Relaxed structures: R32 Ni3S2(10-11) on Fm-3m Cu(100)

5 cells of Ni3S2(10-11) on 13 of Cu(100), with [11-2-3] along [015]; the film is strained by +1.7% and +0.7% in the plane and −1.1% along its normal. The learned potential PET-MAD placed the film on the substrate, for up to three pairs of terminations. DFT then relaxed up to 6 Å on each side of the interface, with the rest of the substrate held and the rest of the film rigid, and the same atoms of each slab alone.

The interface (91 Cu, 45 Ni and 30 S atoms), relaxed in r2SCAN+rVV10:
166
Lattice="-7.5718 -5.0479 0 5.0479 -7.5718 0 0 0 35.84" pbc="T T F"
Cu -2.524 -10.097 6.691
Cu 0 -10.097 6.691
Cu -5.048 -7.573 6.691
Cu -2.524 -7.573 6.691
Cu 0 -7.573 6.691
Cu 2.524 -7.573 6.691
Cu -5.048 -5.049 6.691
Cu -2.524 -5.049 6.691
Cu 0 -5.049 6.691
Cu 2.524 -5.049 6.691
Cu -2.524 -2.525 6.691
Cu 0 -2.525 6.691
Cu 0 -0.001 6.691
Cu -1.263 -11.359 8.409
Cu -3.787 -8.835 8.409
Cu -1.263 -8.835 8.409
Cu 1.261 -8.835 8.409
Cu -6.31 -6.311 8.409
Cu -3.787 -6.311 8.409
Cu -1.263 -6.311 8.409
Cu 1.261 -6.311 8.409
Cu 3.785 -6.311 8.409
Cu -3.787 -3.787 8.409
Cu -1.263 -3.787 8.409
Cu 1.261 -3.787 8.409
Cu -1.263 -1.263 8.409
Cu -2.523 -10.095 10.187
Cu 0.001 -10.095 10.187
Cu -5.047 -7.571 10.187
Cu -2.523 -7.571 10.187
Cu 0.001 -7.571 10.187
Cu 2.525 -7.571 10.187
Cu -7.571 -5.047 10.187
Cu -5.047 -5.047 10.187
Cu -2.523 -5.047 10.187
Cu 0.001 -5.047 10.187
Cu 2.525 -5.047 10.187
Cu -2.523 -2.523 10.187
Cu 0.001 -2.523 10.187
Cu -1.262 -11.358 11.941
Cu -3.786 -8.834 11.941
Cu -1.262 -8.834 11.941
Cu 1.262 -8.834 11.941
Cu -6.31 -6.31 11.941
Cu -3.786 -6.31 11.941
Cu -1.262 -6.31 11.941
Cu 1.262 -6.31 11.941
Cu 3.786 -6.31 11.941
Cu -3.786 -3.786 11.941
Cu -1.262 -3.786 11.941
Cu 1.262 -3.786 11.941
Cu -1.262 -1.262 11.941
Cu -2.522 -10.106 13.72
Cu 0.003 -10.084 13.712
Cu -5.052 -7.579 13.714
Cu -2.509 -7.589 13.699
Cu 0.012 -7.578 13.726
Cu 2.52 -7.576 13.731
Cu 5.023 -7.563 13.717
Cu 0.005 -5.063 13.716
Cu 2.52 -5.06 13.713
Cu -5.044 -5.038 13.708
Cu -2.509 -5.035 13.699
Cu -2.52 -2.507 13.727
Cu -0.004 -2.515 13.706
Cu -3.745 -6.31 15.418
Cu -1.246 -11.35 15.479
Cu -3.774 -8.863 15.473
Cu -1.268 -8.842 15.518
Cu 1.262 -8.828 15.524
Cu -6.336 -6.28 15.451
Cu -1.26 -6.338 15.467
Cu 3.739 -6.314 15.515
Cu -3.773 -3.764 15.476
Cu -1.23 -3.766 15.476
Cu 1.242 -3.801 15.463
Cu -1.262 -1.264 15.548
Cu 1.275 -6.313 15.553
Cu -5.035 -7.538 17.003
Cu -2.491 -5.102 17.146
Cu -2.55 -10.112 17.204
Cu -7.526 -5.047 17.202
Cu -4.991 -5.016 17.234
Cu -0.038 -5.012 17.213
Cu 0.019 -10.118 17.306
Cu -0.052 -7.582 17.258
Cu -2.446 -2.596 17.253
Cu -2.628 -7.609 17.404
Cu 2.448 -7.565 17.376
Cu 2.494 -4.997 17.421
Cu 0.076 -2.469 17.442
S -3.288 -11.043 19.24
Ni 4.004 -8.249 19.22
Ni 0.617 -6.23 19.204
Ni -3.232 -4.105 19.183
Ni -1.452 -9.677 19.283
S 2.183 -9.478 19.349
Ni -5.05 -7.754 19.292
S -1.247 -7.48 19.294
S 0.714 -3.982 19.265
S -4.91 -5.567 19.39
Ni -3.066 -6.506 20.141
Ni -1.108 -3.008 20.136
Ni 2.501 -5.016 20.184
Ni -6.655 -4.513 20.223
Ni 0.455 -8.513 20.276
S -0.581 -10.291 21.237
S -4.081 -8.288 21.223
S 1.473 -6.726 21.234
S -2.127 -4.719 21.162
S -0.095 -1.234 21.203
Ni -2.855 -10.151 21.293
Ni 2.703 -8.619 21.32
Ni -0.833 -6.574 21.282
Ni -4.399 -4.591 21.307
Ni 1.151 -3.107 21.298
Ni -1.392 -9.762 23.225
Ni -4.92 -7.756 23.208
Ni 0.63 -6.225 23.222
Ni -2.897 -4.219 23.209
Ni -0.872 -0.686 23.223
S -3.274 -11.066 23.267
S -1.252 -7.514 23.255
S -4.79 -5.518 23.272
S 0.756 -3.993 23.27
S -2.77 -1.981 23.273
Ni 0.514 -8.538 24.233
Ni -3.02 -6.519 24.233
Ni 2.533 -5.005 24.233
Ni -6.553 -4.5 24.233
Ni -1.001 -2.986 24.233
S -0.483 -10.301 25.188
Ni -2.773 -10.153 25.246
Ni 2.78 -8.638 25.246
S -4.016 -8.282 25.188
S 1.536 -6.768 25.188
Ni -0.754 -6.619 25.246
S -1.997 -4.748 25.188
Ni -4.287 -4.6 25.246
Ni 1.265 -3.086 25.246
S 0.022 -1.215 25.188
S -3.215 -11.025 27.232
Ni -1.278 -9.751 27.15
Ni -4.812 -7.731 27.15
S -1.196 -7.492 27.232
Ni 0.741 -6.217 27.15
S -4.73 -5.473 27.232
Ni -2.792 -4.198 27.15
S 0.823 -3.959 27.232
S -2.71 -1.939 27.232
Ni -0.773 -0.664 27.15
Ni 0.543 -8.499 28.243
Ni -2.99 -6.48 28.243
Ni 2.563 -4.966 28.243
Ni -6.524 -4.461 28.243
Ni -0.971 -2.947 28.243
Ni -2.708 -9.963 29.088
Ni 2.845 -8.449 29.088
Ni -0.689 -6.43 29.088
Ni -4.222 -4.411 29.088
Ni 1.33 -2.896 29.088
S -0.52 -10.263 29.209
S -4.053 -8.244 29.209
S 1.5 -6.729 29.209
S -2.034 -4.71 29.209
S -0.015 -1.177 29.209

The strained slab of R32 Ni3S2(10-11) alone (45 Ni and 30 S atoms), relaxed in r2SCAN+rVV10:
75
Lattice="-7.5718 -5.0479 0 5.0479 -7.5718 0 0 0 23.04" pbc="T T F"
S -3.245 -10.994 6.526
S -1.226 -7.461 6.526
S -4.759 -5.442 6.526
S 0.793 -3.927 6.526
S -2.74 -1.908 6.526
Ni -1.51 -9.635 6.655
Ni 4.042 -8.121 6.655
Ni -5.044 -7.616 6.655
Ni 0.509 -6.101 6.655
Ni -3.025 -4.082 6.655
Ni 0.496 -8.511 7.505
Ni -3.038 -6.492 7.505
Ni 2.515 -4.977 7.505
Ni -6.571 -4.473 7.505
Ni -1.018 -2.958 7.505
S -0.532 -10.289 8.509
S -4.066 -8.27 8.509
S 1.487 -6.755 8.509
S -2.047 -4.736 8.509
S -0.028 -1.202 8.509
Ni -2.853 -10.162 8.597
Ni 2.7 -8.648 8.597
Ni -0.834 -6.629 8.597
Ni -4.367 -4.61 8.597
Ni 1.186 -3.096 8.597
Ni -1.363 -9.761 10.502
Ni -4.896 -7.742 10.502
Ni 0.656 -6.227 10.502
Ni -2.877 -4.208 10.502
Ni -0.858 -0.675 10.502
S -3.255 -11.055 10.562
S -1.236 -7.521 10.562
S -4.769 -5.502 10.562
S 0.783 -3.987 10.562
S -2.75 -1.968 10.562
Ni 0.537 -8.528 11.522
Ni -2.997 -6.509 11.522
Ni 2.556 -4.995 11.522
Ni -6.53 -4.49 11.522
Ni -0.977 -2.975 11.522
S -0.46 -10.291 12.477
Ni -2.75 -10.142 12.535
Ni 2.803 -8.628 12.535
S -3.993 -8.272 12.477
S 1.56 -6.757 12.477
Ni -0.731 -6.609 12.535
S -1.974 -4.738 12.477
Ni -4.264 -4.59 12.535
Ni 1.288 -3.075 12.535
S 0.045 -1.205 12.477
Ni -1.255 -9.74 14.439
Ni -4.788 -7.721 14.439
Ni 0.764 -6.207 14.439
Ni -2.769 -4.188 14.439
Ni -0.75 -0.654 14.439
S -3.192 -11.015 14.521
S -1.173 -7.482 14.521
S -4.706 -5.463 14.521
S 0.846 -3.948 14.521
S -2.687 -1.929 14.521
Ni 0.567 -8.489 15.532
Ni -2.967 -6.47 15.532
Ni 2.586 -4.955 15.532
Ni -6.5 -4.45 15.532
Ni -0.948 -2.936 15.532
Ni -2.685 -9.953 16.378
Ni 2.868 -8.439 16.378
Ni -0.666 -6.42 16.378
Ni -4.199 -4.4 16.378
Ni 1.354 -2.886 16.378
S -0.497 -10.252 16.498
S -4.03 -8.233 16.498
S 1.523 -6.719 16.498
S -2.011 -4.7 16.498
S 0.008 -1.166 16.498
